Relaxed point defects in TeS3Cd2Hg2 (Cmm2)

Each is one defect in a periodic cell, named by the atoms that it adds and removes. Nearby atoms may have rearranged, and its site needn't be the most stable one. Unless it was free, the lattice is the bulk crystal's, which may come from another functional.

S in place of one Cd atom (Cd11Hg12S19Te6, charge +2), loosely relaxed in r2SCAN+rVV10:
48
Lattice="8.5745 0 6.012 8.5745 0 -6.012 4.2873 12.789 0" pbc="T T T"
Cd 10.908 8.522 -4.498
Cd 10.547 4.452 -4.441
S 15.21 12.674 -4.238
S 6.535 2.143 -3.106
S 10.698 2.326 -3.051
S 10.824 10.689 -3.135
S 6.458 6.403 -2.964
S 10.695 6.497 -2.985
S 14.978 10.456 -3.039
Hg 4.266 2.469 -2.179
Hg 8.575 10.335 -2.181
Hg 12.793 2.168 -1.616
Hg 12.84 6.423 -1.606
Hg 8.688 2.29 -1.548
Hg 8.587 6.508 -1.476
Hg 12.919 10.576 -1.51
Hg 17.084 10.699 -1.531
S 12.865 0.04 -0.065
Te 8.315 0.045 0.02
S 8.51 4.351 -0.05
S 17.181 4.39 -0.035
S 4.3 8.376 -0.046
S 12.807 8.504 -0.041
Te 4.288 4.027 0.068
Te 12.878 4.289 0.11
Te 17.108 8.481 0.076
Te 8.615 8.784 0.085
Te 4.59 12.76 0.187
S 8.185 12.655 0.579
Cd 10.77 0.009 1.386
Cd 14.856 0.034 1.515
Cd 10.483 4.352 1.504
Cd 6.271 8.334 1.509
Cd 14.755 8.424 1.549
Cd 6.611 4.134 1.611
Cd 15.245 4.336 1.574
Cd 10.925 8.577 1.655
Cd 10.584 12.746 1.958
S 10.603 2.127 2.844
S 14.911 10.674 2.84
S 6.397 6.287 2.963
S 10.751 6.403 2.98
S 6.522 2.124 3.196
S 10.798 10.605 3.223
Hg 8.567 6.417 4.278
Hg 12.885 6.242 4.438
Hg 8.722 2.324 4.577
Hg 13.03 10.443 4.551

S in place of one Cd atom (Cd11Hg12S19Te6, charge +1, atomic moments summing to 0.6 μB), loosely relaxed in r2SCAN+rVV10:
48
Lattice="8.5745 0 6.012 8.5745 0 -6.012 4.2873 12.789 0" pbc="T T T"
Te 8.925 0.179 -5.681
Cd 10.464 4.486 -4.482
Cd 10.966 8.514 -4.509
S 15.422 12.145 -3.72
S 10.842 10.763 -3.252
S 10.54 2.313 -3.239
S 6.469 2.167 -3.045
S 10.728 6.503 -2.995
S 15.184 10.261 -2.843
Hg 4.165 2.427 -2.215
Hg 8.638 10.386 -2.19
Hg 12.601 2.307 -1.894
Hg 8.727 2.29 -1.579
Hg 12.854 6.353 -1.582
Hg 4.328 6.302 -1.538
Hg 8.57 6.456 -1.542
Hg 12.779 10.594 -1.524
Hg 17.611 10.766 -1.165
S 12.832 0.188 -0.101
S 8.481 4.341 -0.059
S 17.113 4.421 -0.1
S 4.314 8.486 -0.115
S 12.83 8.499 -0.071
Te 8.334 0.062 0.018
Te 4.212 4.042 0.036
Te 8.661 8.718 0.018
Te 12.865 4.204 0.106
Te 17.115 8.425 0.113
S 8.199 12.238 0.824
Cd 10.782 0.011 1.395
Cd 14.914 0.179 1.365
Cd 6.289 8.331 1.4
Cd 6.55 4.143 1.544
Cd 10.461 4.335 1.48
Cd 15.241 4.323 1.576
Cd 10.941 8.549 1.642
Cd 14.736 8.533 1.575
Cd 10.51 12.72 1.889
S 10.495 2.129 2.835
S 6.37 6.305 2.904
S 14.943 10.726 2.895
S 10.761 6.385 2.964
S 15.004 6.429 2.998
S 6.405 2.13 3.099
S 10.945 10.588 3.182
Hg 8.551 6.424 4.204
Hg 8.507 2.247 4.571
Hg 13.044 10.808 4.729

Te in place of one Hg atom (Cd12Hg11S18Te7, charge +2), relaxed in r2SCAN+rVV10:
48
Lattice="8.5745 0 6.012 8.5745 0 -6.012 4.2873 12.789 0" pbc="T T T"
Te 8.572 0.009 -5.896
Cd 10.568 4.252 -4.436
Cd 10.892 8.476 -4.429
S 6.303 2.059 -3.01
S 10.832 2.081 -2.97
S 10.734 6.354 -3.012
S 15.015 6.402 -2.976
S 10.683 10.594 -2.989
S 15.054 10.607 -3.018
Te 8.563 2.474 -1.756
Hg 8.569 6.457 -1.685
Hg 12.884 10.492 -1.736
Hg 8.463 10.625 -1.667
Hg 17.274 10.632 -1.692
Hg 12.875 6.527 -1.576
Hg 4.079 2.015 -1.442
Hg 13.121 2.006 -1.425
Te 8.577 0.169 -0.179
Te 12.824 4.287 0.039
S 17.141 4.258 0.024
S 4.28 8.538 -0.018
S 12.855 8.593 -0.014
S 8.561 12.7 -0.042
S 17.154 12.701 -0.04
Te 4.299 4.28 0.053
S 8.58 4.341 0.099
Te 8.566 8.524 0.089
Te 17.154 8.548 0.071
Cd 6.239 0.043 1.521
Cd 10.908 0.053 1.536
Cd 15.13 4.259 1.567
Cd 6.239 8.478 1.58
Cd 10.893 8.539 1.59
Cd 14.835 8.52 1.58
Cd 6.623 12.701 1.588
Cd 19.096 12.655 1.582
Cd 6.534 4.281 1.681
Cd 10.612 4.282 1.7
S 10.815 10.725 2.908
S 14.93 10.713 2.901
S 6.487 2.1 2.966
S 10.666 2.109 2.984
S 10.711 6.43 3.011
S 14.987 6.38 2.978
Hg 12.856 6.501 4.422
Hg 8.574 2.2 4.491
Hg 8.589 6.345 4.468
Hg 12.886 10.618 4.467

Te in place of one Hg atom (Cd12Hg11S18Te7, charge +1, atomic moments summing to 0.6 μB), loosely relaxed in r2SCAN+rVV10:
48
Lattice="8.5745 0 6.012 8.5745 0 -6.012 4.2873 12.789 0" pbc="T T T"
Te 8.571 0.01 -5.9
Cd 10.567 4.27 -4.476
Cd 10.905 8.499 -4.426
S 6.284 2.093 -3.076
S 10.841 2.115 -3.029
S 10.727 6.366 -3.033
S 15.012 6.378 -2.99
S 10.725 10.591 -2.975
S 15.002 10.595 -2.998
Te 8.559 2.754 -1.978
Hg 8.578 6.49 -1.671
Hg 17.204 10.639 -1.673
Hg 8.525 10.653 -1.657
Hg 12.865 6.506 -1.595
Hg 12.879 10.63 -1.542
Hg 4.126 1.99 -1.429
Hg 13.092 1.973 -1.415
Te 8.576 0.177 -0.085
S 17.14 4.247 -0.023
Te 4.318 4.286 0.036
Te 12.807 4.276 0.026
S 4.288 8.526 -0.018
S 12.852 8.545 -0.017
S 8.567 12.694 -0.001
S 17.141 12.684 -0.005
S 8.581 4.394 0.097
Te 17.153 8.534 0.084
Te 8.567 8.55 0.108
Cd 15.133 4.283 1.527
Cd 10.597 12.751 1.523
Cd 15.122 12.776 1.534
Cd 6.235 8.477 1.598
Cd 10.902 8.52 1.598
Cd 14.821 8.52 1.577
Cd 6.614 12.689 1.615
Cd 19.099 12.652 1.604
Cd 6.551 4.24 1.67
Cd 10.593 4.237 1.689
S 6.456 2.068 2.97
S 10.705 2.078 2.994
S 10.717 6.399 3.003
S 15 6.384 2.97
S 10.777 10.668 2.969
S 14.964 10.666 2.952
Hg 8.576 2.177 4.438
Hg 12.868 6.496 4.404
Hg 8.587 6.347 4.452
Hg 12.887 10.619 4.465

Te in place of one Cd atom (Cd11Hg12S18Te7, charge +2), loosely relaxed in r2SCAN+rVV10:
48
Lattice="8.5745 0 6.012 8.5745 0 -6.012 4.2873 12.789 0" pbc="T T T"
Cd 10.496 4.347 -4.457
Cd 10.843 8.502 -4.461
Cd 6.314 0.013 -4.406
S 6.417 2.162 -3.09
S 10.704 10.652 -3.088
S 10.655 2.232 -2.954
S 10.682 6.422 -3.018
S 14.923 10.556 -2.96
Hg 4.246 2.249 -1.747
Hg 8.551 10.572 -1.711
Hg 12.948 2.104 -1.563
Hg 8.561 6.411 -1.57
Hg 12.836 6.447 -1.632
Hg 17.209 10.685 -1.582
Hg 8.394 2.273 -1.501
Hg 12.663 10.529 -1.482
S 4.292 0.015 -0.113
S 17.247 12.784 -0.052
Te 8.619 0.009 0.017
S 8.535 4.323 -0.011
S 17.116 4.299 -0.032
S 4.251 8.47 -0.024
S 12.824 8.479 -0.003
Te 17.099 8.507 0.046
Te 4.292 4.214 0.131
Te 12.822 4.284 0.056
Te 8.589 8.579 0.123
Te 4.529 12.775 0.131
Cd 6.22 8.436 1.546
Cd 10.595 12.771 1.545
Cd 15.247 12.784 1.515
Cd 6.619 4.217 1.645
Cd 10.509 4.279 1.564
Cd 15.145 4.331 1.559
Cd 14.799 8.505 1.578
Cd 10.909 8.537 1.66
Te 2.508 -0.001 1.752
S 10.688 2.108 2.924
S 14.994 10.676 2.932
S 6.494 2.056 3.026
S 6.407 6.362 2.991
S 10.734 6.374 2.995
S 15.002 6.413 3.008
S 10.781 10.708 3.037
Hg 8.645 2.309 4.43
Hg 8.579 6.364 4.35
Hg 12.873 6.355 4.421
Hg 12.952 10.441 4.418

Hg in place of one S atom (Cd12Hg13S17Te6, charge +2), relaxed in r2SCAN+rVV10:
48
Lattice="8.5745 0 6.012 8.5745 0 -6.012 4.2873 12.789 0" pbc="T T T"
Te 8.625 0.071 -5.854
Cd 10.372 4.76 -4.708
Cd 10.91 8.567 -4.439
Cd 10.588 12.748 -4.323
S 6.281 2.197 -3.101
S 14.972 6.427 -2.998
S 10.669 6.479 -2.962
S 10.755 10.636 -2.992
S 15.06 10.566 -2.965
Hg 10.698 2.108 -2.948
Hg 8.446 6.467 -1.661
Hg 8.579 10.629 -1.66
Hg 17.288 10.58 -1.657
Hg 4.16 2.074 -1.562
Hg 12.87 6.507 -1.583
Hg 12.873 10.559 -1.588
Hg 13.482 1.881 -1.289
Hg 7.948 2.378 -1.286
Te 8.721 0.058 -0.064
Te 12.696 4.209 -0.084
S 16.979 4.286 -0.089
S 8.726 12.761 -0.091
S 8.476 4.413 0.023
S 4.279 8.525 -0.035
S 12.854 8.531 -0.014
S 17.232 12.64 0.02
Te 8.587 8.544 0.107
Te 17.135 8.506 0.113
Te 4.228 4.195 0.171
Cd 6.759 12.305 1.314
Cd 14.995 4.344 1.507
Cd 10.704 12.716 1.512
Cd 10.949 -0.001 1.588
Cd 10.48 4.275 1.581
Cd 6.234 8.489 1.558
Cd 10.918 8.495 1.612
Cd 14.798 8.561 1.605
Cd 6.554 4.304 1.698
S 6.58 2.068 2.92
S 10.722 2.139 2.926
S 10.731 6.363 2.997
S 14.903 6.403 2.971
S 10.821 10.656 2.973
S 14.996 10.688 2.993
Hg 8.715 2.193 4.442
Hg 8.576 6.421 4.352
Hg 12.837 6.4 4.499
Hg 12.899 10.646 4.496

Hg in place of one S atom (Cd12Hg13S17Te6, charge -2), loosely relaxed in r2SCAN+rVV10:
48
Lattice="8.5745 0 6.012 8.5745 0 -6.012 4.2873 12.789 0" pbc="T T T"
Te 8.606 0.074 -5.766
Cd 10.934 8.58 -4.377
Cd 10.499 4.438 -4.322
Hg 12.441 2.874 -2.995
S 6.532 6.375 -3.034
S 10.785 10.686 -2.979
S 6.344 2.103 -2.898
S 14.899 6.233 -2.944
S 10.754 6.547 -2.888
S 15.021 10.282 -2.901
Hg 8.944 2.895 -2.587
Hg 10.837 0.73 -2.024
Hg 4.214 2.049 -1.551
Hg 8.625 10.683 -1.646
Hg 8.62 6.226 -1.404
Hg 12.932 10.734 -1.406
Hg 12.792 6.298 -1.256
Hg 17.2 10.766 -1.348
Te 8.485 0.306 -0.038
Te 12.877 3.863 -0.044
Te 4.243 4.339 0.021
S 17.132 4.301 0.023
S 4.262 8.478 -0.046
S 8.636 12.723 0.022
S 12.809 0.06 0.08
S 8.616 4.16 0.051
Te 17.185 8.428 0.097
S 12.847 8.538 0.072
Te 8.526 8.55 0.112
Cd 6.712 12.264 1.526
Cd 6.644 4.159 1.575
Cd 15.068 4.197 1.611
Cd 10.652 4.252 1.559
Cd 6.174 8.262 1.601
Cd 14.858 8.516 1.619
Cd 10.855 8.594 1.649
Cd 15.033 12.735 1.579
Cd 6.321 0.038 1.71
Cd 14.741 0.055 1.683
S 10.705 2.099 3.004
S 10.686 6.406 2.952
S 14.971 10.637 3.044
S 6.507 2.133 3.107
S 10.722 10.681 3.098
Hg 12.9 6.396 4.269
Hg 8.515 6.258 4.357
Hg 8.634 2.225 4.466
Hg 12.872 10.673 4.575

Hg in place of one S atom (Cd12Hg13S17Te6, charge -4), loosely relaxed in r2SCAN+rVV10:
48
Lattice="8.5745 0 6.012 8.5745 0 -6.012 4.2873 12.789 0" pbc="T T T"
Cd 10.646 0.076 -4.534
Cd 10.742 8.692 -4.493
Cd 10.017 4.548 -4.217
Cd 6.827 4.396 -3.686
S 14.978 10.696 -3.181
S 10.605 2.192 -3.056
S 10.659 10.834 -3.102
S 11.004 6.678 -3.013
S 6.388 2.018 -2.764
Hg 8.642 5.602 -1.911
Hg 13.152 6.446 -1.735
Hg 12.852 10.609 -1.75
Hg 12.783 2.221 -1.643
Hg 8.535 10.53 -1.627
Hg 17.088 10.702 -1.593
Hg 8.637 2.152 -1.386
Hg 4.253 2.085 -1.336
Hg 17.958 5.682 -0.726
Te 8.503 8.171 -0.262
S 12.772 8.581 -0.167
S 12.901 0.046 -0.111
Te 17.041 8.443 -0.084
S 8.416 12.615 -0.053
S 4.203 8.613 -0.008
Hg 16.513 3.207 0.127
Te 13.204 4.328 0.094
Te 12.848 12.646 0.14
S 8.641 4.115 0.328
Te 4.05 4.31 0.254
Cd 10.743 8.486 1.37
Cd 14.723 8.661 1.432
Cd 14.937 0.167 1.466
Cd 6.301 8.489 1.453
Cd 10.386 12.634 1.52
Cd 15.287 12.787 1.539
Cd 10.879 4.325 1.612
Cd 6.443 4.356 1.676
S 6.134 1.972 2.778
S 11.014 2.069 2.906
S 10.624 6.491 2.895
S 10.646 10.535 2.907
S 14.968 10.691 2.934
S 6.702 6.53 2.983
S 14.613 6.714 2.985
Hg 8.594 3.419 3.446
Hg 12.816 10.641 4.415
Hg 12.632 6.45 4.488
Te 8.52 0.28 5.699

Hg in place of one S atom (Cd12Hg13S17Te6, charge +1, atomic moments summing to 0.5 μB), loosely relaxed in r2SCAN+rVV10:
48
Lattice="8.5745 0 6.012 8.5745 0 -6.012 4.2873 12.789 0" pbc="T T T"
Te 8.784 0.071 -5.743
Cd 10.173 4.578 -4.451
Cd 10.918 8.55 -4.423
Cd 10.661 12.775 -4.334
S 6.204 2.214 -3.109
Hg 10.745 2.114 -2.968
S 14.92 6.421 -2.993
S 10.811 10.641 -2.989
S 10.648 6.497 -2.924
S 15.071 10.537 -2.927
Hg 8.223 2.691 -1.687
Hg 8.597 10.668 -1.727
Hg 13.275 1.606 -1.606
Hg 8.414 6.501 -1.632
Hg 17.323 10.538 -1.65
Hg 4.16 2.099 -1.515
Hg 4.252 6.344 -1.463
Hg 12.84 6.459 -1.499
Hg 12.908 10.621 -1.486
Te 8.772 0.272 -0.221
Te 12.628 4.018 -0.226
S 16.923 4.286 -0.093
S 8.774 12.751 -0.107
S 4.271 8.523 -0.047
S 12.849 8.533 0.015
S 8.421 4.475 0.088
Te 17.143 8.444 0.117
Te 8.574 8.614 0.115
S 17.268 12.567 0.083
Te 4.064 4.19 0.271
Cd 14.872 4.309 1.418
Cd 10.814 12.758 1.417
Cd 10.491 4.266 1.548
Cd 10.916 0.007 1.555
Cd 6.215 8.499 1.565
Cd 10.906 8.521 1.64
Cd 14.805 8.534 1.624
Cd 6.962 12.462 1.565
Cd 6.469 4.276 1.692
S 6.646 2.052 2.924
S 10.722 2.14 2.938
S 14.865 6.344 2.969
S 10.745 6.356 2.988
S 10.862 10.722 2.971
S 14.974 10.695 2.98
Hg 8.563 6.375 4.305
Hg 8.731 2.152 4.493
Hg 12.92 10.7 4.552

Hg in place of one S atom (Cd12Hg13S17Te6, charge -1, atomic moments summing to 0.7 μB), relaxed in r2SCAN+rVV10:
48
Lattice="8.5745 0 6.012 8.5745 0 -6.012 4.2873 12.789 0" pbc="T T T"
Te 8.632 0.063 -5.767
Cd 10.901 8.555 -4.375
Cd 6.196 0.036 -4.325
Cd 10.361 4.375 -4.236
S 6.426 6.302 -3.009
S 10.799 10.669 -2.979
S 6.301 2.129 -2.934
Hg 12.569 2.838 -2.906
S 14.899 6.277 -2.931
S 10.727 6.518 -2.892
S 15.053 10.345 -2.89
Hg 8.883 2.869 -2.494
Hg 10.945 0.766 -2.028
Hg 8.632 10.664 -1.663
Hg 4.193 2.087 -1.545
Hg 8.563 6.289 -1.457
Hg 12.924 10.708 -1.407
Hg 17.28 10.765 -1.37
Hg 12.792 6.383 -1.272
Te 8.576 0.34 -0.12
Te 12.809 3.892 -0.131
S 8.573 4.208 0.013
S 17.093 4.328 -0.008
S 4.255 8.491 -0.02
S 8.666 12.731 -0.023
S 12.84 0.053 0.079
Te 17.158 8.433 0.101
Te 8.52 8.556 0.124
S 12.849 8.558 0.087
Te 4.16 4.254 0.196
Cd 10.592 4.218 1.527
Cd 15.04 4.171 1.531
Cd 6.755 12.267 1.491
Cd 6.363 0.028 1.611
Cd 6.668 4.23 1.589
Cd 6.175 8.32 1.625
Cd 15.072 12.707 1.582
Cd 10.851 8.541 1.66
Cd 14.847 8.468 1.665
S 6.558 2.12 3.025
S 10.688 2.093 2.988
S 10.736 6.345 2.966
S 14.971 10.619 3.047
S 10.759 10.691 3.043
Hg 8.556 6.311 4.319
Hg 12.871 6.382 4.433
Hg 8.649 2.232 4.509
Hg 12.87 10.671 4.563

Hg in place of one Te atom (Cd12Hg13S18Te5, charge -2), relaxed in r2SCAN+rVV10:
48
Lattice="8.5745 0 6.012 8.5745 0 -6.012 4.2873 12.789 0" pbc="T T T"
Hg 13.061 11.262 -5.463
Cd 10.481 4.222 -4.448
Cd 10.869 8.47 -4.329
S 10.53 2.035 -3.085
S 10.721 10.742 -3.088
S 10.695 6.313 -2.968
S 6.383 2.169 -2.949
S 15.056 6.338 -2.935
S 15.156 10.561 -2.886
Hg 12.766 2.047 -1.817
Hg 4.119 2.169 -1.703
Hg 12.876 10.662 -1.698
Hg 8.501 6.369 -1.618
Hg 8.558 10.746 -1.631
Hg 12.886 6.431 -1.524
Hg 17.413 10.641 -1.526
Hg 8.445 2.186 -1.441
Hg 16.346 1.497 -0.62
S 4.178 0.043 -0.056
S 13.016 0.026 -0.14
S 12.829 8.55 -0.06
S 17.097 4.102 -0.007
Te 12.837 4.159 0.016
S 8.564 4.312 0.01
Te 4.28 4.267 0.105
Te 17.174 8.414 0.069
Te 8.568 8.55 0.064
S 4.283 8.559 0.118
Te 12.895 12.736 0.114
Cd 15.133 0.167 1.443
Cd 11.116 0.095 1.46
Cd 14.805 8.502 1.538
Cd 10.446 12.757 1.549
Cd 6.61 4.232 1.646
Cd 10.558 4.2 1.623
Cd 15.153 4.273 1.604
Cd 10.894 8.586 1.613
Cd 6.597 12.677 1.633
Cd 6.284 8.439 1.678
S 15.215 10.668 2.752
S 6.375 2.087 2.935
S 10.744 6.394 2.934
S 10.605 2.084 2.963
S 14.911 6.399 3.002
S 10.826 10.691 2.971
Hg 13.304 12.24 3.902
Hg 8.708 6.143 4.513
Hg 12.765 6.549 4.545

Hg in place of one Te atom (Cd12Hg13S18Te5, charge +1, atomic moments summing to 0.6 μB), loosely relaxed in r2SCAN+rVV10:
48
Lattice="8.5745 0 6.012 8.5745 0 -6.012 4.2873 12.789 0" pbc="T T T"
Cd 10.543 4.282 -4.415
Cd 10.892 8.502 -4.415
S 10.649 2.097 -3.08
S 14.963 10.646 -3.069
S 10.797 10.695 -3.087
S 6.448 2.137 -3.044
S 10.709 6.39 -3.008
Hg 17.151 10.649 -1.655
Hg 8.616 10.677 -1.664
Hg 4.296 2.107 -1.601
Hg 12.814 2.089 -1.628
Hg 8.567 6.355 -1.578
Hg 12.871 6.445 -1.599
Hg 8.565 2.205 -1.542
Hg 12.872 10.586 -1.536
S 8.541 12.77 -0.063
S 17.175 12.776 -0.083
Hg 17.122 0.061 0.008
S 8.564 4.272 -0.012
S 17.134 4.318 0.019
S 4.287 8.446 0.022
S 12.856 8.509 -0.022
Te 8.576 0.004 0.075
Te 4.289 4.241 0.096
Te 12.819 4.243 0.057
Te 17.142 8.55 0.093
Te 8.615 8.554 0.068
Cd 10.922 0.012 1.554
Cd 6.611 4.246 1.607
Cd 10.519 4.244 1.612
Cd 15.134 4.285 1.579
Cd 6.284 8.479 1.566
Cd 10.916 8.535 1.623
Cd 14.813 8.522 1.593
Cd 10.522 12.736 1.559
Cd 14.688 0.038 1.656
Cd 6.751 12.758 1.671
S 6.413 2.074 2.989
S 10.675 2.095 3.03
S 6.443 6.377 2.998
S 10.724 6.382 2.986
S 15.003 6.398 2.991
S 10.765 10.677 3.031
S 15.043 10.683 2.953
Hg 8.514 2.412 4.385
Hg 8.592 6.399 4.412
Hg 12.867 6.405 4.412
Hg 12.964 10.508 4.499

Hg in place of one Te atom (Cd12Hg13S18Te5, charge -1, atomic moments summing to 0.6 μB), relaxed in r2SCAN+rVV10:
48
Lattice="8.5745 0 6.012 8.5745 0 -6.012 4.2873 12.789 0" pbc="T T T"
Hg 13.053 11.189 -5.336
Cd 10.499 4.194 -4.46
Cd 10.881 8.441 -4.329
S 10.557 2.037 -3.068
S 10.717 10.736 -3.109
S 6.433 2.142 -3.027
S 10.694 6.286 -2.981
S 15.011 6.321 -2.938
S 15.153 10.563 -2.878
Hg 4.151 2.145 -1.773
Hg 12.801 2.12 -1.814
Hg 12.852 10.645 -1.67
Hg 8.528 6.371 -1.594
Hg 8.587 10.765 -1.624
Hg 8.458 2.19 -1.453
Hg 12.849 6.418 -1.507
Hg 17.398 10.642 -1.505
S 4.163 0.061 -0.067
S 13.076 0.053 -0.131
S 17.074 4.077 0.004
S 8.555 4.306 0.004
S 12.838 8.546 -0.043
Te 4.273 4.233 0.051
Te 12.799 4.167 0.072
Te 17.16 8.419 0.098
S 4.298 8.534 0.121
Te 8.586 8.569 0.066
Te 12.914 12.745 0.109
Cd 15.171 0.174 1.367
Cd 6.156 0.017 1.504
Cd 11.138 0.125 1.455
Cd 6.585 4.236 1.614
Cd 15.13 4.321 1.62
Cd 10.91 8.559 1.624
Cd 14.795 8.576 1.579
Cd 10.505 4.19 1.666
Cd 6.307 8.428 1.68
Cd 6.62 12.687 1.66
S 6.396 2.1 2.933
S 10.813 10.721 2.949
S 15.109 10.758 2.854
S 10.562 2.056 3.003
S 10.705 6.391 2.975
S 14.938 6.444 3.008
Hg 13.078 12.014 3.919
Hg 8.618 6.161 4.496
Hg 12.788 6.524 4.512
Hg 8.088 1.571 5.189

Cd in place of one S atom (Cd13Hg12S17Te6, charge +2), relaxed in r2SCAN+rVV10:
48
Lattice="8.5745 0 6.012 8.5745 0 -6.012 4.2873 12.789 0" pbc="T T T"
Te 8.627 0.056 -5.858
Cd 10.378 4.708 -4.681
Cd 10.907 8.566 -4.444
Cd 10.584 12.752 -4.333
S 6.278 2.196 -3.101
S 14.974 6.423 -3.001
S 10.669 6.474 -2.974
S 10.754 10.639 -3
S 15.061 10.569 -2.971
Cd 10.703 2.108 -2.859
Hg 8.453 6.461 -1.66
Hg 8.58 10.623 -1.665
Hg 17.284 10.586 -1.655
Hg 4.159 2.075 -1.554
Hg 12.867 6.513 -1.595
Hg 12.874 10.554 -1.6
Hg 13.435 1.894 -1.319
Hg 7.988 2.368 -1.317
Te 8.709 0.038 -0.055
Te 12.712 4.221 -0.076
S 16.986 4.29 -0.09
S 8.72 12.755 -0.094
S 8.48 4.407 0.019
S 4.28 8.526 -0.036
S 12.854 8.533 -0.017
S 17.225 12.65 0.013
Te 8.589 8.541 0.106
Te 17.134 8.51 0.111
Te 4.227 4.208 0.163
Cd 6.761 12.356 1.348
Cd 15.009 4.34 1.508
Cd 10.689 12.723 1.514
Cd 10.481 4.274 1.584
Cd 6.238 8.489 1.555
Cd 10.917 8.502 1.61
Cd 14.798 8.556 1.602
Cd 15.234 12.788 1.591
Cd 6.554 4.299 1.693
S 6.579 2.069 2.926
S 10.723 2.139 2.929
S 10.73 6.367 2.994
S 14.907 6.401 2.97
S 10.819 10.661 2.973
S 14.995 10.685 2.99
Hg 8.715 2.188 4.449
Hg 8.576 6.425 4.352
Hg 12.835 6.408 4.491
Hg 12.901 10.64 4.49

Cd in place of one S atom (Cd13Hg12S17Te6, charge +4), loosely relaxed in r2SCAN+rVV10:
48
Lattice="8.5745 0 6.012 8.5745 0 -6.012 4.2873 12.789 0" pbc="T T T"
Te 8.628 0.183 -5.814
Cd 10.322 4.953 -4.834
Cd 10.871 8.691 -4.458
Cd 10.666 12.776 -4.197
S 6.199 2.282 -3.148
S 15.101 10.626 -3.097
S 14.929 6.461 -2.997
S 10.52 6.615 -3.029
S 10.695 10.66 -2.917
Hg 12.71 6.324 -1.82
Hg 8.435 10.651 -1.692
Hg 8.391 6.504 -1.566
Hg 17.033 6.551 -1.611
Hg 4.174 2.137 -1.468
Hg 7.784 2.742 -1.411
Hg 13.502 1.807 -1.28
Hg 12.401 10.506 -1.143
Cd 15.438 11.097 -0.578
Te 8.907 0.278 -0.318
Te 12.636 4.172 -0.148
S 16.882 4.442 -0.1
S 13.024 8.36 -0.112
S 4.214 8.537 -0.06
Te 17.184 8.852 -0.092
S 8.874 12.78 -0.137
S 8.499 4.463 0.105
Te 8.613 8.609 0.141
Te 4.206 4.269 0.232
S 17.2 12.75 0.252
Cd 6.822 12.375 1.13
Cd 6.636 0.006 1.397
Cd 14.886 4.458 1.46
Cd 11.083 8.3 1.462
Cd 6.169 8.403 1.469
Cd 10.541 4.345 1.636
Cd 14.922 8.535 1.616
Cd 6.544 4.327 1.738
Cd 10.859 0.269 1.828
S 11.244 10.614 2.701
S 6.542 2.058 2.902
S 14.93 10.757 2.924
S 14.903 6.448 3.002
S 10.667 2.33 3.127
S 10.655 6.42 3.059
Hg 8.945 10.329 3.224
Hg 8.571 2.34 4.502
Hg 12.806 6.385 4.463
Hg 12.981 10.702 4.662

Cd in place of one S atom (Cd13Hg12S17Te6, charge -2), loosely relaxed in r2SCAN+rVV10:
48
Lattice="8.5745 0 6.012 8.5745 0 -6.012 4.2873 12.789 0" pbc="T T T"
Te 8.695 0.094 -5.744
Cd 6.25 0.079 -4.341
Cd 10.417 4.49 -4.323
Cd 10.913 8.614 -4.339
Cd 15.353 12.754 -4.185
Hg 12.344 2.757 -3.172
S 14.908 6.297 -2.959
S 14.986 10.433 -2.973
S 6.387 2.138 -2.923
S 10.712 6.56 -2.876
S 10.767 10.721 -2.947
Hg 9.097 2.615 -2.647
Hg 4.27 2.113 -1.563
Hg 17.193 10.601 -1.553
Cd 11.124 0.781 -1.547
Hg 8.627 10.737 -1.537
Hg 8.547 6.176 -1.434
Hg 12.935 10.708 -1.406
Hg 12.81 6.282 -1.317
Te 12.804 3.807 -0.147
S 4.31 0.002 0.037
Te 8.543 0.29 -0.024
S 8.554 4.104 -0.007
S 17.107 4.282 -0.009
Te 4.2 4.391 0.033
S 4.218 8.439 -0.03
S 12.847 8.514 0.046
Te 17.187 8.411 0.1
Te 8.509 8.512 0.098
S 17.07 12.605 0.179
Cd 10.595 4.233 1.485
Cd 15.023 4.155 1.51
Cd 6.619 4.214 1.57
Cd 6.154 8.361 1.603
Cd 14.852 8.525 1.61
Cd 10.847 8.603 1.618
Cd 6.299 0.086 1.678
Cd 15.006 12.674 1.733
S 15.095 6.338 2.894
S 10.677 6.388 2.893
S 10.731 2.116 3
S 6.483 2.168 3.09
S 14.959 10.571 3.125
S 10.776 10.714 3.062
Hg 12.903 6.365 4.199
Hg 8.546 6.257 4.338
Hg 8.616 2.175 4.414
Hg 12.877 10.648 4.683

Cd in place of one S atom (Cd13Hg12S17Te6, charge -4), relaxed in r2SCAN+rVV10:
48
Lattice="8.5745 0 6.012 8.5745 0 -6.012 4.2873 12.789 0" pbc="T T T"
Cd 10.116 1.674 -4.912
Cd 6.569 0.094 -4.364
Cd 10.303 4.474 -4.275
Cd 11.024 8.514 -4.277
S 6.629 2.214 -2.953
S 10.853 10.68 -2.976
S 14.917 6.441 -2.801
S 10.633 6.494 -2.802
S 14.992 10.489 -2.676
Hg 12.113 1.5 -2.199
Hg 9.485 2.846 -2.089
Hg 4.333 2.183 -1.92
Hg 8.689 10.705 -1.594
Hg 8.326 6.314 -1.407
Hg 4.289 6.405 -1.339
Hg 12.83 10.812 -1.344
Hg 12.777 6.389 -1.195
Hg 17.5 10.922 -1.161
S 4.488 0.128 -0.317
Te 8.755 0.446 -0.104
Te 12.772 3.897 -0.099
S 17.031 4.27 -0.054
S 12.855 8.597 0.069
Te 4.154 4.129 0.244
S 8.432 4.311 0.177
S 4.437 8.412 0.231
Te 17.268 8.503 0.153
Te 8.692 8.552 0.195
S 13 0.171 0.303
Cd 6.438 0.458 1.405
Cd 15.009 4.232 1.526
Cd 10.562 4.308 1.544
Cd 10.888 0.028 1.668
Cd 14.861 8.629 1.654
Cd 6.52 4.354 1.797
Cd 6.399 8.55 1.798
Cd 7.411 12.274 1.829
Cd 10.992 8.724 1.901
S 9.738 11.165 2.504
S 10.601 2.212 3.049
S 14.906 6.391 2.984
S 15.134 10.715 3.049
S 10.776 6.351 3.055
S 6.359 2.267 3.177
Hg 12.47 9.92 3.848
Hg 8.609 6.311 4.383
Hg 8.429 1.809 4.526
Te 12.862 12.139 5.828
